Relaxed point defects in Ba2DyBiO6 (C2/m)

Each is one defect in a periodic cell, named by the atoms that it adds and removes. Nearby atoms may have rearranged, and its site needn't be the most stable one. Unless it was free, the lattice is the bulk crystal's, which may come from another functional.

Ba in place of one Bi atom (Ba13Bi5Dy6O36, charge -2, atomic moments summing to 1 μB), relaxed in r2SCAN:
60
Lattice="10.5087 0 0.0009 5.2543 -9.1036 0.0004 -3.4418 0 -9.9497" pbc="T T T"
O 9.022 -6.009 -9.322
O 3.891 -2.881 -9.013
O -1.35 -0.173 -9.02
Ba 3.591 -6.065 -8.69
Ba 8.773 -3.061 -8.678
Ba 3.507 -0.007 -8.692
O 1.571 -7.72 -8.458
O 6.338 -7.624 -8.524
O 6.335 -4.515 -8.526
O 1.524 -4.441 -8.484
O 6.409 -1.573 -8.517
O 1.168 -1.464 -8.511
Ba 10.556 -6.098 -7.456
Bi 5.3 -3.011 -7.461
Bi 0.047 -0.027 -7.461
O 9.039 -7.72 -6.467
O 4.253 -7.627 -6.399
O 4.276 -4.517 -6.393
O 9.062 -4.441 -6.437
O 4.185 -1.574 -6.408
O -1.065 -1.468 -6.41
Ba 7.008 -6.066 -6.231
Ba 1.828 -3.062 -6.239
Ba 7.097 -0.014 -6.237
O 6.71 -2.867 -5.91
O 1.443 -0.159 -5.9
O 1.581 -5.961 -5.597
Dy 3.568 -6.068 -4.957
Dy 8.755 -3.003 -4.967
Dy 3.491 -0.038 -4.97
O 10.772 -9.063 -3.998
O 10.777 -3.063 -3.992
O 5.526 -6.07 -3.926
Ba 10.445 -6.061 -3.657
Ba 5.272 -3.009 -3.689
Ba 0.008 -0.022 -3.684
O 8.044 -7.575 -3.547
O 13.414 -7.622 -3.501
O 8.038 -4.554 -3.538
O 2.938 -4.506 -3.476
O 2.827 -1.587 -3.509
O 8.08 -1.441 -3.512
Bi 12.275 -9.059 -2.488
Bi 7.022 -6.068 -2.486
Bi 1.769 -3.076 -2.484
O 11.129 -7.628 -1.473
O 11.114 -4.51 -1.49
O 0.706 -1.589 -1.465
O 5.965 -1.444 -1.461
O 6.006 -7.58 -1.427
O 6 -4.558 -1.431
Ba 3.598 -6.067 -1.312
Ba 8.776 -3.009 -1.285
Ba 3.522 -0.024 -1.286
O 13.78 -9.061 -0.978
O 8.518 -6.067 -1.046
O 3.268 -3.059 -0.975
Dy 10.476 -6.068 -0.014
Dy 5.288 -3.001 -0.005
Dy 0.044 -0.037 -0.002

Dy in place of one O atom (Ba12Bi6Dy7O35, charge +5), loosely relaxed in r2SCAN:
60
Lattice="10.5087 0 0.0009 5.2543 -9.1036 0.0004 -3.4418 0 -9.9497" pbc="T T T"
Dy -1.343 -1.651 -9.517
O 0.718 -1.066 -9.059
O 9.034 -6.274 -8.848
O 3.692 -2.754 -8.781
O 6.902 -1.692 -8.754
Ba 8.718 -9.018 -8.705
Ba 3.547 -5.895 -8.701
O 6.034 -4.563 -8.689
O 11.683 -7.639 -8.454
O 1.007 -4.551 -8.493
O 6.185 -7.463 -8.435
Ba 8.515 -3.925 -8.174
Bi 5.335 -3.003 -7.476
Bi 10.648 -6.167 -7.395
Bi 5.446 -9.023 -7.332
O -1.187 -1.467 -7.068
O 9.485 -7.547 -6.356
O 4.66 -1.405 -6.368
O 4.263 -4.433 -6.333
Ba 12.296 -9.096 -6.153
O 4.402 -7.714 -6.155
O 9.735 -4.665 -6.115
O 6.955 -3.286 -6.137
Ba 1.841 -3.175 -6.14
O 1.687 -0.406 -6.104
O 1.681 -6.202 -6.02
Ba 6.985 -6.104 -5.988
Dy 3.581 -0.016 -5.019
Dy 3.533 -6.045 -4.911
Dy 8.792 -3.026 -4.894
O 10.648 -8.839 -3.847
O 5.403 -5.89 -3.784
Ba 5.353 -3.046 -3.788
O 10.673 -2.708 -3.822
O 7.905 -1.394 -3.792
O 7.798 -7.547 -3.733
Ba 10.533 -6.024 -3.744
Ba 5.303 -9.001 -3.645
O 2.624 -4.531 -3.571
O 8.039 -4.535 -3.556
O 2.957 -1.647 -3.583
O 13.394 -7.598 -3.462
Bi 12.259 -9.082 -2.532
Bi 6.991 -6.02 -2.454
Bi 1.754 -2.972 -2.51
Ba 8.983 -8.889 -1.654
O 5.926 -1.495 -1.521
O 1.13 -1.142 -1.386
O 11.377 -7.598 -1.313
O 5.955 -7.427 -1.273
Ba 3.467 -5.939 -1.259
O 6.124 -4.506 -1.255
O 11.184 -4.332 -1.305
O 8.623 -6.181 -1.176
Ba 8.698 -3.053 -1.226
O 8.456 -0.24 -1.048
O 3.129 -3.054 -0.807
Dy 15.467 -8.958 -0.12
Dy 10.464 -6.091 -0.082
Dy 5.27 -2.968 -0.007

Dy in place of one O atom (Ba12Bi6Dy7O35, charge -1), loosely relaxed in r2SCAN:
60
Lattice="10.5087 0 0.0009 5.2543 -9.1036 0.0004 -3.4418 0 -9.9497" pbc="T T T"
Dy 7.159 -6.117 -9.937
Ba 2.71 -0.299 -9.353
O 3.77 -2.948 -9.293
O 3.882 -9.027 -9.041
O 8.987 -6.621 -8.796
Ba 3.832 -5.884 -8.698
O 6.405 -4.536 -8.634
Ba 8.761 -2.865 -8.59
O 6.21 -7.568 -8.539
O 1.452 -4.55 -8.482
O 0.797 -1.649 -8.476
O 6.64 -0.696 -8.097
Dy 10.183 -8.543 -7.922
Bi 5.344 -2.906 -7.557
Bi 5.226 -9.044 -7.441
Bi 10.872 -5.909 -7.338
O 3.948 -1.048 -6.866
O 9.583 -4.463 -6.661
O 4.118 -7.536 -6.475
Ba 7.219 -6.05 -6.35
O 4.262 -4.34 -6.35
Ba 1.864 -2.924 -6.266
O -0.89 -1.415 -6.227
O 6.751 -8.902 -6.004
O 9.693 -7.454 -6.016
O 6.975 -2.976 -5.959
O 1.596 -5.609 -5.677
Ba 7.376 -0.113 -5.733
Dy 3.606 -5.965 -4.959
Dy 8.895 -3.141 -4.978
Dy 3.519 -0.01 -4.97
O 5.634 -6.17 -4.094
O 10.851 -3.243 -3.957
O 5.498 -0.199 -3.966
Ba 5.379 -3.061 -3.793
Ba 0.052 -0.014 -3.785
Ba 10.539 -6.221 -3.65
O 8.122 -4.718 -3.664
O 13.385 -7.568 -3.596
O 2.729 -1.615 -3.637
O 8.271 -1.618 -3.57
O 8.023 -7.683 -3.496
O 3.106 -4.512 -3.386
Bi 7.02 -6.123 -2.55
Bi 1.808 -3.148 -2.501
Bi 7.051 -0.082 -2.435
O 5.896 -4.651 -1.582
O 0.577 -1.694 -1.453
O 5.587 -1.598 -1.522
O 10.927 -7.689 -1.45
O 5.909 -7.54 -1.45
O 11.336 -4.678 -1.449
Ba 8.81 -3.259 -1.392
Ba 3.444 -0.065 -1.432
Ba 3.441 -6.19 -1.267
O 8.516 -6.001 -1.079
O 3.091 -3.064 -0.873
O 13.888 -8.665 -0.183
Dy 5.18 -3.21 -0.152
Dy 0.192 -0.077 -0.142

Dy in place of one O atom (Ba12Bi6Dy7O35, charge +4, atomic moments summing to 0.9 μB), loosely relaxed in r2SCAN:
60
Lattice="10.5087 0 0.0009 5.2543 -9.1036 0.0004 -3.4418 0 -9.9497" pbc="T T T"
Dy -1.22 -1.683 -9.409
O 0.829 -1.111 -9.116
O 9.102 -6.271 -8.909
O 3.7 -2.706 -8.799
Ba 8.675 -9.005 -8.702
Ba 3.541 -5.892 -8.709
O 5.977 -4.539 -8.728
O 6.898 -1.672 -8.675
O 11.739 -7.619 -8.46
O 1.041 -4.539 -8.482
O 6.354 -7.399 -8.384
Ba 8.428 -3.966 -8.176
Bi 5.31 -2.991 -7.478
Bi 5.328 -8.952 -7.389
Bi 10.655 -6.162 -7.415
O -1.058 -1.74 -6.955
O 9.501 -7.565 -6.388
O 4.195 -4.403 -6.358
O 4.648 -1.407 -6.343
Ba 12.292 -9.093 -6.162
Ba 1.757 -3.091 -6.177
O 1.637 -0.308 -6.173
O 9.709 -4.702 -6.121
O 6.904 -3.337 -6.115
O 4.456 -7.664 -5.993
O 1.661 -6.214 -6.008
Ba 6.965 -6.145 -5.972
Dy 3.535 -0.01 -5.05
Dy 3.512 -6.003 -4.909
Dy 8.801 -3.006 -4.946
O 10.632 -8.843 -3.864
Ba 10.525 -6.023 -3.753
O 5.383 -5.837 -3.761
Ba 5.338 -3.032 -3.812
O 10.643 -2.698 -3.779
O 7.908 -1.368 -3.842
Ba 5.282 -8.994 -3.656
O 7.788 -7.545 -3.74
O 2.599 -4.506 -3.552
O 2.914 -1.628 -3.593
O 13.361 -7.567 -3.454
O 8.051 -4.535 -3.548
Bi 12.258 -9.082 -2.549
Bi 6.992 -6.019 -2.46
Bi 1.742 -2.959 -2.476
Ba 8.974 -8.915 -1.668
O 5.958 -1.531 -1.579
O 11.364 -7.625 -1.31
O 5.931 -7.439 -1.311
Ba 3.485 -5.943 -1.271
O 11.163 -4.328 -1.297
O 1.189 -1.166 -1.288
O 8.617 -6.231 -1.172
O 6.163 -4.527 -1.229
Ba 8.693 -3.05 -1.248
O 8.495 -0.242 -1.088
O 3.147 -3.092 -0.81
Dy 15.501 -8.986 -0.106
Dy 10.456 -6.107 -0.093
Dy 5.291 -2.965 -0.018

Dy in place of one Ba atom (Ba11Bi6Dy7O36, charge +1), loosely relaxed in r2SCAN:
60
Lattice="10.5087 0 0.0009 5.2543 -9.1036 0.0004 -3.4418 0 -9.9497" pbc="T T T"
Dy 12.278 -9.101 -9.936
O 9.087 -6.189 -8.954
O 3.833 -2.932 -8.957
O -1.496 -0.007 -8.932
Ba 8.768 -9.101 -8.664
Ba 3.562 -6.101 -8.713
Ba 8.827 -3.015 -8.723
O 1.138 -4.692 -8.618
O 6.407 -4.41 -8.607
O 6.248 -7.561 -8.479
O 1.009 -1.527 -8.485
O 11.711 -7.747 -8.179
O 6.449 -1.371 -8.213
Bi 5.235 -9.101 -7.436
Bi 10.567 -6.09 -7.443
Bi 5.31 -3.016 -7.445
O 9.542 -4.513 -6.456
O 3.883 -7.78 -6.407
O 9.41 -7.488 -6.371
O 4.318 -4.597 -6.445
O 4.155 -1.606 -6.385
O -1.345 -1.352 -6.422
Dy 7.203 -0.052 -6.441
Ba 7.079 -6 -6.224
Ba 1.827 -3.101 -6.227
O 6.732 -9.091 -5.96
O 1.534 -5.996 -5.951
O 6.794 -3.003 -5.955
Dy 8.838 -9.103 -4.99
Dy 3.521 -6.092 -4.976
Dy 8.783 -3.018 -4.972
O 5.828 -0.005 -4.384
O 5.513 -6.137 -3.96
O 10.77 -2.983 -3.962
Ba 5.282 -9.101 -3.654
Ba 10.534 -6.061 -3.718
Ba 5.28 -3.041 -3.728
O 8.064 -4.624 -3.624
O 2.828 -4.472 -3.619
O 8.104 -7.597 -3.516
O 13.386 -7.575 -3.471
O 2.843 -1.5 -3.518
O 8.149 -1.508 -3.483
Bi 12.287 -9.101 -2.546
Bi 7.036 -6.083 -2.492
Bi 1.782 -3.019 -2.495
O 11.135 -7.657 -1.5
O 5.893 -1.454 -1.505
O 6.02 -4.553 -1.443
O 11.285 -4.551 -1.44
O 5.975 -7.516 -1.33
Ba 3.513 -6.006 -1.297
Ba 8.771 -3.09 -1.304
O 0.714 -1.586 -1.336
Ba 8.724 -9.102 -1.215
O 13.745 -9.1 -0.968
O 8.565 -6.031 -1.039
O 3.313 -3.054 -1.044
Dy 10.527 -6.075 -0.012
Dy 5.272 -3.029 -0.013

Dy in place of one Bi atom (Ba12Bi5Dy7O36, charge -2), loosely relaxed in r2SCAN:
60
Lattice="10.5087 0 0.0009 5.2543 -9.1036 0.0004 -3.4418 0 -9.9497" pbc="T T T"
Dy 1.824 -3.021 -9.939
Dy -3.43 -0.011 -9.939
O 8.993 -6.075 -9.056
O 3.83 -3.003 -8.967
O -1.424 -0.042 -8.966
Ba 3.474 -6.066 -8.669
Ba 8.838 -3.106 -8.651
Ba 8.838 -9.036 -8.649
O 11.718 -7.62 -8.552
O 1.198 -4.507 -8.552
O 6.357 -7.619 -8.52
O 6.367 -4.509 -8.521
O 6.377 -1.571 -8.524
O 1.134 -1.453 -8.527
Dy 10.555 -6.067 -7.461
Bi 5.299 -3.032 -7.461
Bi 0.046 0.001 -7.461
O 4.232 -7.627 -6.401
O 9.404 -7.628 -6.37
O 4.244 -4.516 -6.402
O 9.393 -4.514 -6.367
O 4.214 -1.579 -6.395
O -1.028 -1.463 -6.398
Ba 12.273 -9.037 -6.271
Ba 7.127 -6.069 -6.251
Ba 1.767 -3.103 -6.272
O 6.771 -2.991 -5.957
O 1.517 -0.027 -5.957
O 1.606 -6.061 -5.863
Dy 3.541 -6.068 -4.965
Dy 8.776 -3.021 -4.981
Dy 3.523 -0.012 -4.983
O 5.556 -6.073 -3.974
O 10.776 -3.04 -3.977
O 5.522 -0.001 -3.976
Ba 10.521 -6.066 -3.782
Ba 5.273 -3.031 -3.712
Ba 0.016 -0.003 -3.711
O 8.08 -7.567 -3.536
O 13.374 -7.616 -3.512
O 8.072 -4.564 -3.533
O 2.872 -4.515 -3.512
O 2.833 -1.565 -3.519
O 8.094 -1.462 -3.519
Bi 12.276 -9.089 -2.485
Bi 7.021 -6.068 -2.486
Bi 1.766 -3.047 -2.486
O 11.172 -7.621 -1.457
O 11.178 -4.519 -1.458
O 0.694 -1.569 -1.453
O 5.956 -1.467 -1.454
O 5.971 -7.572 -1.438
O 5.964 -4.57 -1.436
Ba 8.773 -3.03 -1.262
Ba 3.518 -0.003 -1.262
Ba 3.522 -6.067 -1.183
O 13.776 -9.096 -0.994
O 8.487 -6.065 -0.998
O 3.267 -3.029 -0.997
Dy 10.502 -6.066 -0.007

Dy in place of one Bi atom (Ba12Bi5Dy7O36, charge -1, atomic moments summing to 1 μB), loosely relaxed in r2SCAN:
60
Lattice="10.5087 0 0.0009 5.2543 -9.1036 0.0004 -3.4418 0 -9.9497" pbc="T T T"
O 9.007 -6.076 -9.049
O 3.813 -3.006 -8.951
O -1.445 -0.036 -8.949
Ba 8.815 -9.061 -8.677
Ba 3.52 -6.062 -8.681
Ba 8.82 -3.076 -8.673
O 11.713 -7.608 -8.55
O 6.35 -7.626 -8.526
O 1.196 -4.519 -8.545
O 6.364 -4.505 -8.527
O 6.364 -1.553 -8.528
O 1.118 -1.472 -8.53
Dy 10.555 -6.068 -7.46
Bi 5.301 -3.026 -7.462
Bi 0.045 -0.007 -7.46
O 4.237 -7.631 -6.395
O 9.406 -7.617 -6.377
O 4.251 -4.51 -6.395
O 9.398 -4.528 -6.369
O 4.23 -1.56 -6.392
O -1.016 -1.48 -6.393
Ba 12.292 -9.061 -6.245
Ba 7.082 -6.073 -6.241
Ba 1.787 -3.075 -6.244
O 6.792 -2.996 -5.973
O 1.534 -0.025 -5.971
O 1.594 -6.058 -5.871
Dy 3.545 -6.066 -4.966
Dy 8.778 -3.014 -4.959
Dy 3.522 -0.015 -4.963
O 5.541 -6.073 -3.964
O 10.774 -3.043 -3.966
O 5.518 0.001 -3.97
Ba 10.521 -6.067 -3.752
Ba 5.279 -3.031 -3.709
Ba 0.023 -0.001 -3.71
O 8.074 -7.561 -3.544
O 13.358 -7.619 -3.525
O 8.066 -4.569 -3.542
O 2.862 -4.511 -3.522
O 2.829 -1.56 -3.529
O 8.09 -1.466 -3.527
Bi 12.274 -9.092 -2.485
Bi 7.022 -6.068 -2.486
Bi 1.769 -3.044 -2.486
O 5.977 -7.567 -1.43
O 11.182 -7.625 -1.448
O 5.969 -4.575 -1.428
O 11.195 -4.517 -1.444
O 0.699 -1.567 -1.445
O 5.96 -1.472 -1.444
Ba 8.766 -3.032 -1.262
Ba 3.51 0 -1.263
Ba 3.523 -6.069 -1.217
O 13.778 -9.094 -1.004
O 8.502 -6.063 -1.008
O 3.271 -3.032 -1.002
Dy 10.498 -6.07 -0.006
Dy 5.267 -3.017 -0.01
Dy 0.011 -0.018 -0.013

Bi in place of one O atom (Ba12Bi7Dy6O35, charge +1), loosely relaxed in r2SCAN:
60
Lattice="10.5087 0 0.0009 5.2543 -9.1036 0.0004 -3.4418 0 -9.9497" pbc="T T T"
Bi 4.421 -7.941 -9.868
Dy 1.839 -3.069 -9.933
O 8.977 -6.13 -8.896
O 3.837 -3.033 -8.901
Ba 8.842 -3.162 -8.688
Ba 3.378 -0.004 -8.697
O 0.906 -4.551 -8.571
O 11.61 -7.539 -8.488
O 6.196 -7.438 -8.535
O 6.384 -4.474 -8.5
O 1.225 -1.574 -8.529
O 6.535 -1.539 -8.491
Ba 3.305 -5.612 -8.239
Bi 10.496 -6.086 -7.442
Bi 5.364 -2.971 -7.444
Bi -0.061 -0.128 -7.392
O 4.306 -1.444 -6.498
O 9.433 -4.641 -6.366
O 9.53 -7.535 -6.316
Ba 6.956 -6.117 -6.287
O 4.187 -7.616 -6.242
O 4.329 -4.376 -6.188
Ba 1.711 -2.991 -6.167
Ba 7.046 -0.005 -6.164
O 6.828 -9.012 -6.097
O -0.854 -1.618 -6.13
O 1.565 -5.945 -6.028
O 6.825 -2.964 -5.955
Dy 3.496 -0.003 -5.09
Dy 3.508 -6.083 -4.904
Dy 8.75 -3.107 -4.919
O 5.498 -6.064 -3.974
O 5.506 -0.111 -3.964
O 2.647 -1.725 -3.867
Ba 5.267 -3.215 -3.788
O 10.663 -3.186 -3.829
Ba 0.024 -0.034 -3.788
Ba 10.515 -6.096 -3.74
O 8.068 -7.612 -3.513
O 13.287 -7.617 -3.526
O 2.731 -4.604 -3.471
O 8.07 -4.638 -3.463
O 8.154 -1.467 -3.527
Bi 6.97 -6.106 -2.514
Bi 1.713 -3.084 -2.479
Bi 7.069 -0.027 -2.499
Ba 3.912 -0.618 -1.93
O 5.886 -7.597 -1.487
O 11.169 -7.704 -1.423
O 5.92 -4.66 -1.429
O 6.215 -1.643 -1.42
O 11.217 -4.493 -1.322
O 0.863 -1.495 -1.342
Ba 3.505 -6.045 -1.221
Ba 8.749 -3.067 -1.246
O 3.341 -3.085 -1.108
O 13.743 -9.08 -0.955
O 8.368 -5.973 -0.837
Dy 15.579 -9.099 -0.012
Dy 10.53 -6.066 -0.015

Bi in place of one O atom (Ba12Bi7Dy6O35, charge +3), loosely relaxed in r2SCAN:
60
Lattice="10.5087 0 0.0009 5.2543 -9.1036 0.0004 -3.4418 0 -9.9497" pbc="T T T"
Bi -0.994 -1.357 -9.208
O 1.073 -1.068 -9.119
O 9.156 -6.278 -8.961
O 5.957 -4.458 -8.848
O 3.598 -2.803 -8.759
Ba 8.748 -9.031 -8.712
Ba 3.527 -5.84 -8.73
O 11.848 -7.534 -8.505
O 1.011 -4.514 -8.505
O 6.402 -1.52 -8.51
Ba 8.41 -3.906 -8.412
O 6.554 -7.213 -8.195
Bi 5.258 -3.005 -7.482
Bi 10.651 -6.143 -7.446
Bi 5.361 -8.669 -7.313
O -0.973 -1.955 -7.092
O 9.686 -7.709 -6.45
O 4.27 -4.521 -6.38
Ba 1.785 -3.023 -6.262
Ba 12.226 -9.075 -6.167
O 9.514 -4.826 -6.202
O 6.899 -3.262 -6.158
O 4.419 -1.598 -6.209
O 1.569 -0.222 -6.054
O 1.624 -6.05 -5.987
Ba 7.022 -6 -5.923
O 4.321 -7.699 -5.822
Dy 3.517 -0.001 -5.056
Dy 8.813 -3.023 -5.041
Dy 3.489 -5.969 -4.871
O 10.719 -2.959 -3.953
O 10.639 -8.962 -3.868
O 8.062 -1.293 -3.885
O 7.927 -7.452 -3.766
Ba 10.512 -6.015 -3.758
Ba 5.308 -3.022 -3.846
O 5.39 -5.905 -3.728
Ba 5.296 -9.034 -3.647
O 7.999 -4.477 -3.536
O 2.782 -1.516 -3.534
O 13.19 -7.454 -3.421
O 2.877 -4.389 -3.422
Bi 12.277 -9.102 -2.557
Bi 7.014 -6.037 -2.455
Bi 1.701 -2.981 -2.464
Ba 8.96 -8.929 -1.73
O 6.096 -1.651 -1.637
O 6.1 -7.616 -1.359
O 11.253 -4.533 -1.398
O 0.695 -1.513 -1.369
O 11.26 -7.769 -1.263
Ba 3.528 -6.011 -1.265
Ba 8.729 -3.03 -1.26
O 8.627 -6.248 -1.154
O 6.102 -4.645 -1.188
O 8.518 -0.075 -1.087
O 3.076 -2.893 -0.712
Dy 15.557 -9.06 -0.071
Dy 10.472 -6.155 -0.092
Dy 5.283 -2.993 -0.051

Bi in place of one O atom (Ba12Bi7Dy6O35, charge +5), loosely relaxed in r2SCAN:
60
Lattice="10.5087 0 0.0009 5.2543 -9.1036 0.0004 -3.4418 0 -9.9497" pbc="T T T"
Bi -1.198 -1.256 -9.559
O 3.741 -2.932 -8.87
O 8.957 -6.277 -8.797
Ba 8.719 -9.088 -8.709
O 6 -7.693 -8.712
Ba 3.574 -5.947 -8.697
O 6.644 -1.671 -8.678
O 0.908 -1.34 -8.698
O 6.126 -4.656 -8.565
O 0.951 -4.575 -8.555
O 11.706 -7.586 -8.446
Ba 8.568 -3.785 -8.339
Bi 5.334 -3.027 -7.48
Bi 10.614 -6.141 -7.398
Bi 5.415 -9.018 -7.251
O -1.174 -1.475 -6.888
O 4.218 -7.628 -6.367
O 9.577 -7.611 -6.368
O 4.439 -1.472 -6.43
O 4.284 -4.43 -6.294
O 9.584 -4.699 -6.191
Ba 1.853 -3.123 -6.232
Ba 6.997 -0.005 -6.173
O 6.939 -3.148 -6.129
O 1.633 -6.023 -5.993
Ba 7.063 -6.046 -6.024
O 1.6 -0.159 -5.907
Dy 8.794 -3.003 -4.95
Dy 3.596 -0.021 -5.017
Dy 3.533 -6.033 -4.926
O 10.697 -9.002 -3.883
O 10.738 -2.922 -3.92
O 5.442 -6.124 -3.841
Ba 10.52 -5.982 -3.761
Ba 5.348 -3.054 -3.787
O 7.998 -7.464 -3.712
O 8.066 -1.402 -3.671
Ba 5.311 -9.008 -3.598
O 7.944 -4.495 -3.601
O 13.352 -7.606 -3.537
O 2.894 -1.572 -3.51
O 2.851 -4.489 -3.448
Bi 12.289 -9.087 -2.535
Bi 7.002 -6.028 -2.473
Bi 1.747 -3.001 -2.518
Ba 9.062 -8.773 -1.724
O 11.335 -7.56 -1.413
O 5.94 -4.577 -1.366
O 5.979 -1.473 -1.449
O 0.851 -1.4 -1.381
O 6.161 -7.579 -1.259
Ba 3.445 -6.032 -1.257
O 11.308 -4.433 -1.3
Ba 8.76 -3.049 -1.26
O 8.626 -5.993 -1.177
O 8.453 -0.016 -1.009
O 3.082 -2.792 -0.714
Dy 15.476 -8.97 -0.047
Dy 10.462 -6.109 -0.049
Dy 5.299 -3.031 -0.01

Bi in place of one O atom (Ba12Bi7Dy6O35, charge -1, atomic moments summing to 1.8 μB), loosely relaxed in r2SCAN:
60
Lattice="10.5087 0 0.0009 5.2543 -9.1036 0.0004 -3.4418 0 -9.9497" pbc="T T T"
O 10.552 -8.346 -9.871
Ba 2.825 -0.099 -9.09
O 3.595 -2.773 -8.975
O 3.661 -8.946 -8.883
O 8.833 -5.833 -8.873
O 6.454 -1.6 -8.898
O 1.273 -4.783 -8.798
Ba 3.652 -6.047 -8.667
O 6.081 -4.581 -8.72
O 6.136 -7.586 -8.63
Ba 8.731 -3.089 -8.635
O 0.733 -1.613 -8.597
Bi 10.789 -8.942 -7.825
Bi 5.23 -9.097 -7.47
Bi 10.599 -6.046 -7.495
Bi 5.262 -3.046 -7.498
O 4.197 -4.549 -6.452
O 9.761 -4.415 -6.549
Ba 7.094 -6.042 -6.39
O 4.363 -7.603 -6.306
Ba 1.839 -3.068 -6.346
O 6.95 -9.094 -6.238
O -0.88 -1.421 -6.224
O 7.01 -3.143 -6.141
O 4.359 -1.582 -6.131
O 9.415 -7.335 -6.046
O 1.661 -5.98 -5.929
Ba 7.529 -0.026 -5.542
Dy 8.833 -9.07 -4.954
Dy 8.885 -3.148 -4.983
Dy 3.587 -5.975 -4.933
O 5.638 -6.029 -4.107
O 10.9 -3.223 -4.109
Ba 5.452 -9.009 -3.919
O 10.813 -9.063 -3.806
Ba 10.604 -6.167 -3.765
Ba 5.369 -2.91 -3.813
O 8.229 -4.746 -3.673
O 13.48 -7.596 -3.555
O 8.049 -1.684 -3.599
O 2.762 -1.523 -3.582
O 7.914 -7.708 -3.468
O 2.992 -4.466 -3.486
Bi 7.012 -6.038 -2.565
Bi 1.756 -3.052 -2.569
Bi 7.141 -0.034 -2.302
O 0.522 -1.511 -1.758
O 6.035 -4.439 -1.61
O 5.826 -7.397 -1.469
O 11.157 -4.477 -1.489
Ba 8.803 -9.09 -1.393
O 11.116 -7.597 -1.367
O 5.685 -1.474 -1.414
Ba 8.7 -3.147 -1.267
Ba 3.436 -5.983 -1.22
O 8.455 -6.036 -1.074
O 3.089 -2.973 -0.975
Dy 0.239 -0.044 -0.304
Dy 10.471 -6.012 -0.081
Dy 5.144 -3.107 -0.108

Bi in place of one O atom (Ba12Bi7Dy6O35, charge -3), loosely relaxed in r2SCAN:
60
Lattice="10.5087 0 0.0009 5.2543 -9.1036 0.0004 -3.4418 0 -9.9497" pbc="T T T"
Dy 6.97 -6.21 -9.899
Dy 1.863 -3 -9.866
Bi 4.07 -8.59 -9.531
O 9.068 -5.982 -9.022
O 3.921 -3.062 -8.957
Ba 8.818 -3.14 -8.737
Ba 8.791 -9.047 -8.641
O 11.549 -7.542 -8.472
Ba 3.435 -5.72 -8.454
O 1.079 -4.526 -8.476
O 6.511 -1.602 -8.53
O 6.324 -4.606 -8.428
O 1.474 -1.558 -8.313
O 6.837 -7.542 -8.145
Bi 10.503 -6.039 -7.478
Bi 5.364 -2.999 -7.461
Bi 0.23 -0.006 -7.343
O 4.42 -1.361 -6.578
O 9.413 -4.564 -6.462
Ba 12.411 -9.073 -6.295
O 9.483 -7.441 -6.324
O -0.985 -1.507 -6.284
O 4.382 -7.558 -6.199
O 4.256 -4.368 -6.24
Ba 7.029 -6.023 -6.112
Ba 1.793 -3.013 -6.085
O 1.564 -6.001 -6.03
O 6.797 -3.015 -5.959
O 1.558 -0.103 -5.798
Dy 3.587 -0.008 -5.088
Dy 8.78 -3.042 -4.974
Dy 3.493 -6.038 -4.935
O 5.555 -0.059 -4.052
O 10.67 -3.35 -4.04
O 3.038 -1.776 -3.992
O 5.452 -6.073 -3.852
Ba 5.19 -9.043 -3.748
Ba 10.521 -6.032 -3.688
Ba 5.261 -3.223 -3.726
O 13.254 -7.621 -3.619
O 7.955 -4.664 -3.611
O 8.094 -1.455 -3.573
O 8.037 -7.629 -3.529
O 2.781 -4.643 -3.459
Bi 12.26 -9.092 -2.545
Bi 6.996 -6.147 -2.417
Bi 1.644 -3.023 -2.445
Ba 3.842 -0.5 -1.913
O 10.518 -1.469 -1.625
O 10.972 -7.725 -1.523
O 5.816 -7.603 -1.451
O 6.166 -1.612 -1.463
Ba 8.682 -3.206 -1.35
Ba 3.486 -5.925 -1.264
O 5.958 -4.645 -1.34
O 11.17 -4.644 -1.298
O 13.501 -8.705 -0.96
O 8.489 -5.871 -1.005
O 3.427 -3.019 -0.878
Dy 10.102 -0.083 -0.121

Bi in place of one O atom (Ba12Bi7Dy6O35, charge +2, atomic moments summing to 0.8 μB), loosely relaxed in r2SCAN:
60
Lattice="10.5087 0 0.0009 5.2543 -9.1036 0.0004 -3.4418 0 -9.9497" pbc="T T T"
Bi 4.46 -7.902 -9.905
Dy 1.833 -3.07 -9.938
O 9.013 -6.163 -8.898
O 3.803 -3.032 -8.872
Ba 8.858 -3.146 -8.679
Ba 3.361 -0.013 -8.7
O 6.168 -7.438 -8.582
O 0.923 -4.544 -8.559
O 1.121 -1.505 -8.642
O 11.682 -7.537 -8.485
O 6.364 -4.488 -8.5
O 6.521 -1.55 -8.493
Ba 3.318 -5.609 -8.232
Bi 10.521 -6.091 -7.438
Bi 5.358 -2.974 -7.438
Bi -0.101 -0.114 -7.368
O 4.297 -1.452 -6.49
O 9.433 -4.655 -6.369
O 4.167 -7.597 -6.258
O 9.564 -7.552 -6.322
Ba 6.959 -6.106 -6.282
O 4.324 -4.387 -6.194
Ba 1.706 -2.984 -6.16
O 6.822 -9.008 -6.126
O -0.832 -1.637 -6.137
Ba 7.016 -0.015 -6.148
O 1.575 -5.928 -6.031
O 6.827 -2.973 -5.959
Dy 3.49 -0.003 -5.091
Dy 3.493 -6.078 -4.896
Dy 8.751 -3.111 -4.92
O 5.477 -6.106 -3.95
O 2.665 -1.717 -3.856
O 5.472 -0.139 -3.942
Ba 5.267 -3.209 -3.796
O 10.657 -3.154 -3.819
Ba 0.022 -0.037 -3.771
Ba 10.521 -6.093 -3.734
O 8.054 -7.634 -3.482
O 13.252 -7.614 -3.526
O 2.715 -4.601 -3.48
O 8.071 -4.649 -3.48
O 8.147 -1.457 -3.539
Bi 6.971 -6.101 -2.528
Bi 1.716 -3.078 -2.482
Bi 7.053 -0.032 -2.497
Ba 3.898 -0.631 -1.908
O 11.143 -7.722 -1.403
O 5.945 -7.562 -1.384
O 5.964 -4.655 -1.418
O 6.205 -1.652 -1.434
O 11.21 -4.47 -1.321
Ba 8.729 -3.07 -1.251
O 0.913 -1.464 -1.333
Ba 3.526 -6.041 -1.229
O 3.357 -3.111 -1.135
O 13.742 -9.08 -0.964
O 8.418 -6.017 -0.868
Dy 10.581 -6.033 -0.007
Dy 10.307 -0.022 -0.011
